Relaxed crystal structures

Sc4SiN3 (P63/mmc), relaxed in r2SCAN+rVV10:
{"group": "P6_3/mmc", "cell": {"a": 3.195, "c": 23.726}, "sites": [["Sc", "4e", 0, 0, 0.1598], ["Sc", "4f", "1/3", "2/3", 0.0533], ["Si", "2c", "1/3", "2/3", 0.25], ["N", "2a", 0, 0, 0], ["N", "4f", "1/3", "2/3", 0.6108]]}

Sc6In2N5 (P63/mmc), relaxed in r2SCAN+rVV10:
{"group": "P6_3/mmc", "cell": {"a": 3.213, "c": 40.863}, "sites": [["N", "2a", 0, 0, 0], ["Sc", "4f", "1/3", "2/3", 0.031], ["N", "4f", "1/3", "2/3", 0.5637], ["Sc", "4e", 0, 0, 0.0931], ["N", "4f", "1/3", "2/3", 0.1279], ["Sc", "4f", "1/3", "2/3", 0.655], ["In", "4e", 0, 0, 0.2158]]}

Sc6Sb2N5 (P63/mmc), relaxed in r2SCAN+rVV10:
{"group": "P6_3/mmc", "cell": {"a": 3.211, "c": 43.403}, "sites": [["N", "2a", 0, 0, 0], ["Sc", "4f", "1/3", "2/3", 0.0293], ["N", "4f", "1/3", "2/3", 0.5599], ["Sc", "4e", 0, 0, 0.0878], ["N", "4f", "1/3", "2/3", 0.1202], ["Sc", "4f", "1/3", "2/3", 0.6462], ["Sb", "4e", 0, 0, 0.203]]}

Pb2Sc8N7 (P63/mmc), relaxed in r2SCAN+rVV10:
{"group": "P6_3/mmc", "cell": {"a": 3.202, "c": 53.787}, "sites": [["Pb", "4f", "1/3", "2/3", 0.032], ["Sc", "4e", 0, 0, 0.0822], ["N", "4f", "1/3", "2/3", 0.6034], ["Sc", "4f", "1/3", "2/3", 0.1294], ["N", "4e", 0, 0, 0.1522], ["Sc", "4f", "1/3", "2/3", 0.6768], ["N", "4f", "1/3", "2/3", 0.2005], ["Sc", "4e", 0, 0, 0.2245], ["N", "2d", "1/3", "2/3", 0.75]]}

ScN (P63/mmc), no spin, relaxed in r2SCAN+rVV10:
{"group": "P6_3/mmc", "cell": {"a": 3.164, "c": 21.05}, "sites": [["N", "2a", 0, 0, 0], ["Sc", "4f", "1/3", "2/3", 0.0616], ["N", "4f", "1/3", "2/3", 0.6234], ["Sc", "4e", 0, 0, 0.1848], ["N", "2c", "1/3", "2/3", 0.25]]}

Tl2Sc7N6 (P63/mmc), relaxed in r2SCAN+rVV10:
{"group": "P6_3/mmc", "cell": {"a": 3.217, "c": 46.092}, "sites": [["Sc", "2a", 0, 0, 0], ["N", "4f", "1/3", "2/3", 0.0281], ["Sc", "4f", "1/3", "2/3", 0.5553], ["N", "4e", 0, 0, 0.0845], ["Sc", "4f", "1/3", "2/3", 0.1105], ["N", "4f", "1/3", "2/3", 0.6414], ["Sc", "4e", 0, 0, 0.1652], ["Tl", "4f", "1/3", "2/3", 0.219]]}

Sc6In2N5 (P63/mmc), relaxed in r2SCAN:
{"group": "P6_3/mmc", "cell": {"a": 3.222, "c": 40.986}, "sites": [["N", "2a", 0, 0, 0], ["Sc", "4f", "1/3", "2/3", 0.0309], ["N", "4f", "1/3", "2/3", 0.5637], ["Sc", "4e", 0, 0, 0.0928], ["N", "4f", "1/3", "2/3", 0.1278], ["Sc", "4f", "1/3", "2/3", 0.6546], ["In", "4e", 0, 0, 0.2157]]}

Sc7Sn2N6 (P63/mmc), relaxed in r2SCAN+rVV10:
{"group": "P6_3/mmc", "cell": {"a": 3.204, "c": 46.299}, "sites": [["Sc", "2a", 0, 0, 0], ["N", "4f", "1/3", "2/3", 0.028], ["Sc", "4f", "1/3", "2/3", 0.5552], ["N", "4e", 0, 0, 0.0841], ["Sc", "4f", "1/3", "2/3", 0.1103], ["N", "4f", "1/3", "2/3", 0.6407], ["Sc", "4e", 0, 0, 0.1651], ["Sn", "4f", "1/3", "2/3", 0.218]]}

Pb2Sc7N6 (P63/mmc), no spin, relaxed in r2SCAN+rVV10:
{"group": "P6_3/mmc", "cell": {"a": 3.218, "c": 47.236}, "sites": [["Sc", "2a", 0, 0, 0], ["N", "4f", "1/3", "2/3", 0.0274], ["Sc", "4f", "1/3", "2/3", 0.554], ["N", "4e", 0, 0, 0.0823], ["Sc", "4f", "1/3", "2/3", 0.1078], ["N", "4f", "1/3", "2/3", 0.6379], ["Sc", "4e", 0, 0, 0.1613], ["Pb", "4f", "1/3", "2/3", 0.2161]]}

Pb2Sc7N6 (P63/mmc), relaxed in r2SCAN+rVV10:
{"group": "P6_3/mmc", "cell": {"a": 3.218, "c": 47.231}, "sites": [["Sc", "2a", 0, 0, 0], ["N", "4f", "1/3", "2/3", 0.0274], ["Sc", "4f", "1/3", "2/3", 0.554], ["N", "4e", 0, 0, 0.0823], ["Sc", "4f", "1/3", "2/3", 0.1078], ["N", "4f", "1/3", "2/3", 0.6379], ["Sc", "4e", 0, 0, 0.1613], ["Pb", "4f", "1/3", "2/3", 0.2161]]}

Na2Sc6Hf3N6 (P63/mmc), relaxed in r2SCAN+rVV10:
{"group": "P6_3/mmc", "cell": {"a": 3.2, "c": 59.845}, "sites": [["Na", "4f", "1/3", "2/3", 0.0274], ["Sc", "4e", 0, 0, 0.0795], ["N", "4f", "1/3", "2/3", 0.5981], ["Sc", "4f", "1/3", "2/3", 0.122], ["N", "4e", 0, 0, 0.142], ["Sc", "4f", "1/3", "2/3", 0.6642], ["N", "4f", "1/3", "2/3", 0.1858], ["Hf", "4e", 0, 0, 0.2072], ["Hf", "2d", "1/3", "2/3", 0.75]]}

Pb2Sc5Ti2N6 (P63/mmc), relaxed in r2SCAN+rVV10:
{"group": "P6_3/mmc", "cell": {"a": 3.161, "c": 46.627}, "sites": [["Sc", "2a", 0, 0, 0], ["N", "4f", "1/3", "2/3", 0.0278], ["Ti", "4f", "1/3", "2/3", 0.5536], ["N", "4e", 0, 0, 0.0783], ["Sc", "4f", "1/3", "2/3", 0.1055], ["N", "4f", "1/3", "2/3", 0.6353], ["Sc", "4e", 0, 0, 0.1595], ["Pb", "4f", "1/3", "2/3", 0.2155]]}

Pb2Sc5Hf2N6 (P63/mmc), relaxed in r2SCAN+rVV10:
{"group": "P6_3/mmc", "cell": {"a": 3.207, "c": 48.343}, "sites": [["Sc", "2a", 0, 0, 0], ["N", "4f", "1/3", "2/3", 0.0267], ["Sc", "4f", "1/3", "2/3", 0.5532], ["N", "4e", 0, 0, 0.0802], ["Sc", "4f", "1/3", "2/3", 0.106], ["N", "4f", "1/3", "2/3", 0.6343], ["Hf", "4e", 0, 0, 0.1592], ["Pb", "4f", "1/3", "2/3", 0.2132]]}

Pb2Sc5Zr2N6 (P63/mmc), relaxed in r2SCAN+rVV10:
{"group": "P6_3/mmc", "cell": {"a": 3.216, "c": 47.597}, "sites": [["Sc", "2a", 0, 0, 0], ["N", "4f", "1/3", "2/3", 0.0271], ["Sc", "4f", "1/3", "2/3", 0.5541], ["N", "4e", 0, 0, 0.0813], ["Sc", "4f", "1/3", "2/3", 0.1078], ["N", "4f", "1/3", "2/3", 0.6357], ["Zr", "4e", 0, 0, 0.1623], ["Pb", "4f", "1/3", "2/3", 0.2161]]}

Pb2Sc5Hf2N6 (P63/mmc), relaxed in r2SCAN:
{"group": "P6_3/mmc", "cell": {"a": 3.216, "c": 49.445}, "sites": [["Sc", "2a", 0, 0, 0], ["N", "4f", "1/3", "2/3", 0.0262], ["Sc", "4f", "1/3", "2/3", 0.5521], ["N", "4e", 0, 0, 0.0786], ["Sc", "4f", "1/3", "2/3", 0.1038], ["N", "4f", "1/3", "2/3", 0.6317], ["Hf", "4e", 0, 0, 0.1558], ["Pb", "4f", "1/3", "2/3", 0.2096]]}

Pb2Sc5Zr2N6 (I4/mmm), relaxed in r2SCAN+rVV10:
{"group": "I4/mmm", "cell": {"a": 3.175, "c": 45.588}, "sites": [["Sc", "2a", 0, 0, 0], ["Pb", "4e", 0, 0, 0.4484], ["Sc", "4e", 0, 0, 0.1246], ["N", "4e", 0, 0, 0.3722], ["Zr", "4e", 0, 0, 0.3244], ["N", "4e", 0, 0, 0.1747], ["Sc", "4e", 0, 0, 0.2262], ["N", "4e", 0, 0, 0.2749]]}

Pb2Sc7N6 (P-6m2), relaxed in r2SCAN+rVV10:
{"group": "P-6m2", "cell": {"a": 3.225, "c": 47.107}, "sites": [["Pb", "1c", "1/3", "2/3", 0], ["Sc", "2g", 0, 0, 0.053], ["N", "2i", "2/3", "1/3", 0.076], ["Sc", "2h", "1/3", "2/3", 0.1063], ["N", "2g", 0, 0, 0.1318], ["Sc", "2i", "2/3", "1/3", 0.1601], ["N", "2h", "1/3", "2/3", 0.1869], ["Sc", "2g", 0, 0, 0.2142], ["N", "2i", "2/3", "1/3", 0.2418], ["Sc", "2h", "1/3", "2/3", 0.2684], ["N", "2g", 0, 0, 0.2969], ["Sc", "2i", "2/3", "1/3", 0.3223], ["N", "2h", "1/3", "2/3", 0.3525], ["Sc", "2g", 0, 0, 0.3759], ["Pb", "2i", "2/3", "1/3", 0.4313], ["Pb", "1f", "2/3", "1/3", 0.5]]}
